Relaxed crystal structures

Zr2Ge2SbTe (Pmma), relaxed in r2SCAN:
{"group": "Pmma", "cell": {"a": 5.453, "b": 5.46, "c": 8.657}, "sites": [["Zr", "2f", 0.25, 0.5, 0.2496], ["Zr", "2e", 0.25, 0, 0.7514], ["Ge", "4g", 0, 0.2498, 0], ["Sb", "2e", 0.25, 0, 0.3798], ["Te", "2f", 0.25, 0.5, 0.6199]]}

Zr8Ge8Sb3AsTe4 (Cmm2), relaxed in r2SCAN:
{"group": "Cmm2", "cell": {"a": 10.853, "b": 10.865, "c": 8.642}, "sites": [["Zr", "4d", 0.2435, 0, 0.2503], ["Zr", "4e", 0, 0.2442, 0.251], ["Zr", "2a", 0, 0, 0.7453], ["Zr", "2b", 0, 0.5, 0.7515], ["Zr", "4c", 0.25, 0.25, 0.7497], ["Ge", "8f", 0.1247, 0.1247, -0.0029], ["Ge", "8f", 0.375, 0.1248, 0.0018], ["As", "2a", 0, 0, 0.3607], ["Sb", "2b", 0, 0.5, 0.3777], ["Sb", "4d", 0.2509, 0, 0.6188], ["Te", "4c", 0.25, 0.25, 0.3799], ["Te", "4e", 0, 0.2494, 0.618]]}

Zr8Si8Sb3AsTe4 (Cmm2), relaxed in r2SCAN:
{"group": "Cmm2", "cell": {"a": 10.628, "b": 10.644, "c": 8.674}, "sites": [["Zr", "4d", 0.2444, 0, 0.2395], ["Zr", "4e", 0, 0.2451, 0.24], ["Zr", "2a", 0, 0, 0.75], ["Zr", "2b", 0, 0.5, 0.7518], ["Zr", "4c", 0.25, 0.25, 0.751], ["Si", "8f", 0.1249, 0.1248, -0.0073], ["Si", "8f", 0.375, 0.1247, -0.0035], ["As", "2a", 0, 0, 0.3471], ["Sb", "2b", 0, 0.5, 0.3763], ["Sb", "4d", 0.25, 0, 0.6126], ["Te", "4c", 0.25, 0.25, 0.3747], ["Te", "4e", 0, 0.2485, 0.6131]]}

Zr8Ge8Sb3AsTe4 (Pm), relaxed in r2SCAN:
{"group": "Pm", "cell": {"a": 7.693, "b": 7.676, "c": 8.635, "beta": 89.97}, "sites": [["Zr", "2c", 0.24, 0.2437, 0.25], ["Zr", "2c", 0.7536, 0.2439, 0.2542], ["Zr", "1a", -0.0017, 0, 0.7487], ["Zr", "1b", -0.002, 0.5, 0.7538], ["Zr", "1a", 0.4969, 0, 0.7486], ["Zr", "1b", 0.4971, 0.5, 0.7491], ["Ge", "1a", 0.2469, 0, -0.0039], ["Ge", "1a", 0.7474, 0, 0.0005], ["Ge", "1b", 0.2475, 0.5, 0.0006], ["Ge", "1b", 0.747, 0.5, 0.0049], ["Ge", "2c", -0.0029, 0.2496, 0.0006], ["Ge", "2c", 0.4969, 0.2502, 0.0002], ["As", "1a", 1.0011, 0, 0.3625], ["Sb", "1b", 1.0021, 0.5, 0.3799], ["Sb", "2c", 0.2425, 0.2505, 0.6196], ["Te", "1a", 0.4921, 0, 0.3824], ["Te", "1b", 0.4922, 0.5, 0.3802], ["Te", "2c", 0.7529, 0.2496, 0.6178]]}

ZrAs2 (Pnma), relaxed in PBEsol:
{"group": "Pnma", "cell": {"a": 6.756, "b": 3.668, "c": 9.008}, "sites": [["Zr", "4c", 0.2288, 0.25, 0.3376], ["As", "4c", 0.0823, 0.25, 0.6464], ["As", "4c", 0.1211, 0.25, 0.0423]]}

Zr16Ge16Sb5As2Te9 (P2), relaxed in r2SCAN:
{"group": "P2", "cell": {"a": 15.403, "b": 8.631, "c": 7.687, "beta": 90.03}, "sites": [["Zr", "2e", 0.1168, 0.2534, 0.25], ["Zr", "2e", 0.1177, 0.2537, 0.75], ["Zr", "2e", 0.3737, 0.251, 0.2498], ["Zr", "2e", 0.3739, 0.2496, 0.7506], ["Zr", "1a", 0, 0.7482, 0], ["Zr", "1b", 0, 0.7478, 0.5], ["Zr", "2e", 0.248, 0.7496, 0.0002], ["Zr", "2e", 0.2483, 0.7485, 0.5005], ["Zr", "1c", 0.5, 0.7543, 0], ["Zr", "1d", 0.5, 0.7515, 0.5], ["Ge", "2e", 0.1241, 0.0003, 0.0002], ["Ge", "2e", 0.1242, -0.0003, 0.5], ["Ge", "2e", 0.3741, 0.002, 0.0001], ["Ge", "2e", 0.3741, -0.0001, 0.5002], ["Ge", "2e", -0.0002, -0.0021, 0.2501], ["Ge", "2e", 0.4999, 0.0029, 0.2499], ["Ge", "2e", 0.2479, 0.0008, 0.2503], ["Ge", "2e", 0.2481, 0.0008, 0.7501], ["As", "1a", 0, 0.3629, 0], ["As", "1b", 0, 0.3628, 0.5], ["Te", "2e", 0.2471, 0.38, 0.0003], ["Te", "2e", 0.2472, 0.3805, 0.4999], ["Sb", "1c", 0.5, 0.3785, 0], ["Te", "1d", 0.5, 0.3806, 0.5], ["Sb", "2e", 0.1219, 0.6181, 0.2501], ["Te", "2e", 0.1214, 0.6172, 0.7503], ["Te", "2e", 0.3753, 0.6228, 0.248], ["Sb", "2e", 0.3757, 0.6231, 0.7531]]}

Zr8Ge8Sb2AsTe5 (Cmm2), relaxed in PBEsol:
{"group": "Cmm2", "cell": {"a": 10.774, "b": 10.774, "c": 8.509}, "sites": [["Zr", "4d", 0.2433, 0, 0.2503], ["Zr", "4e", 0, 0.2438, 0.2519], ["Zr", "2a", 0, 0, 0.7444], ["Zr", "2b", 0, 0.5, 0.7467], ["Zr", "4c", 0.25, 0.25, 0.7478], ["Ge", "8f", 0.1246, 0.1247, -0.0024], ["Ge", "8f", 0.375, 0.1249, 0], ["As", "2a", 0, 0, 0.3695], ["Te", "2b", 0, 0.5, 0.3786], ["Sb", "4d", 0.2482, 0, 0.6171], ["Te", "4c", 0.25, 0.25, 0.3815], ["Te", "4e", 0, 0.2479, 0.6174]]}

Zr8Ge8Sb2AsTe5 (Cmm2), relaxed in r2SCAN:
{"group": "Cmm2", "cell": {"a": 10.889, "b": 10.892, "c": 8.635}, "sites": [["Zr", "4d", 0.2428, 0, 0.2496], ["Zr", "4e", 0, 0.2437, 0.2503], ["Zr", "2a", 0, 0, 0.7475], ["Zr", "2b", 0, 0.5, 0.7478], ["Zr", "4c", 0.25, 0.25, 0.7495], ["Ge", "8f", 0.1247, 0.1248, -0.0018], ["Ge", "8f", 0.375, 0.1248, 0.0003], ["As", "2a", 0, 0, 0.3606], ["Te", "2b", 0, 0.5, 0.3778], ["Sb", "4d", 0.2478, 0, 0.6201], ["Te", "4c", 0.25, 0.25, 0.3793], ["Te", "4e", 0, 0.2474, 0.6199]]}

Zr8Ge8Sb2AsTe5 (Pmm2), relaxed in r2SCAN:
{"group": "Pmm2", "cell": {"a": 5.35, "b": 5.354, "c": 18.588}, "sites": [["Ge", "4i", 0.2501, 0.2502, 0], ["Zr", "1c", 0.5, 0, 0.1171], ["Zr", "1b", 0, 0.5, 0.1173], ["Sb", "1a", 0, 0, 0.1778], ["As", "1d", 0.5, 0.5, 0.1715], ["Sb", "1c", 0.5, 0, 0.2822], ["Te", "1b", 0, 0.5, 0.2827], ["Zr", "1a", 0, 0, 0.3476], ["Zr", "1d", 0.5, 0.5, 0.3454], ["Ge", "4i", 0.2507, 0.2506, 0.4628], ["Zr", "1c", 0.5, 0, 0.5793], ["Zr", "1b", 0, 0.5, 0.5796], ["Te", "1a", 0, 0, 0.6489], ["Te", "1d", 0.5, 0.5, 0.6489], ["Te", "1c", 0.5, 0, 0.8138], ["Te", "1b", 0, 0.5, 0.8138], ["Zr", "1a", 0, 0, 0.8833], ["Zr", "1d", 0.5, 0.5, 0.883]]}

Zr8Ge8Sb2AsTe5 (P1), relaxed in r2SCAN:
{"group": "P1", "cell": {"a": 7.725, "b": 7.726, "c": 8.636, "alpha": 90.04, "beta": 90.13, "gamma": 90.1}, "sites": [["Zr", "1a", 0.244, 0.244, 0.25], ["Zr", "1a", 0.7508, 0.2454, 0.2532], ["Zr", "1a", 0.2455, 0.7505, 0.2503], ["Zr", "1a", 0.7526, 0.7521, 0.253], ["Zr", "1a", -0.0022, -0.0023, 0.7579], ["Zr", "1a", 0.4978, -0.0021, 0.7514], ["Zr", "1a", -0.0016, 0.4979, 0.7544], ["Zr", "1a", 0.4976, 0.4975, 0.7486], ["As", "1a", 0.2492, 0.4979, 0.0009], ["Ge", "1a", 0.7475, 0.4982, 0.0018], ["Ge", "1a", 0.2479, -0.0021, 0.0019], ["Ge", "1a", 0.7483, -0.0019, 0.0029], ["Ge", "1a", -0.0059, 0.2439, 0.003], ["Ge", "1a", -0.0057, 0.7518, 0.0032], ["Ge", "1a", 0.5017, 0.2445, 0.0014], ["Ge", "1a", 0.5023, 0.7506, 0.0015], ["Ge", "1a", -0.0005, -0.0018, 0.3297], ["Te", "1a", 0.4979, -0.0021, 0.3815], ["Te", "1a", -0.0018, 0.498, 0.3817], ["Te", "1a", 0.4982, 0.4981, 0.3846], ["Sb", "1a", 0.241, 0.241, 0.6187], ["Sb", "1a", 0.7537, 0.7529, 0.621], ["Te", "1a", 0.2412, 0.7542, 0.6208], ["Te", "1a", 0.7543, 0.2419, 0.6213]]}

Zr8Ge8Sb2AsTe5 (P4mm), relaxed in r2SCAN:
{"group": "P4mm", "cell": {"a": 7.698, "c": 8.636}, "sites": [["Zr", "4d", 0.2431, 0.2431, 0.25], ["Zr", "1a", 0, 0, 0.7458], ["Zr", "1b", 0.5, 0.5, 0.7472], ["Zr", "2c", 0.5, 0, 0.7494], ["Ge", "4e", 0.2493, 0, -0.0035], ["Ge", "4f", 0.2501, 0.5, -0.0016], ["As", "1a", 0, 0, 0.3586], ["Te", "1b", 0.5, 0.5, 0.3721], ["Sb", "2c", 0.5, 0, 0.3743], ["Te", "4d", 0.2476, 0.2476, 0.6141]]}
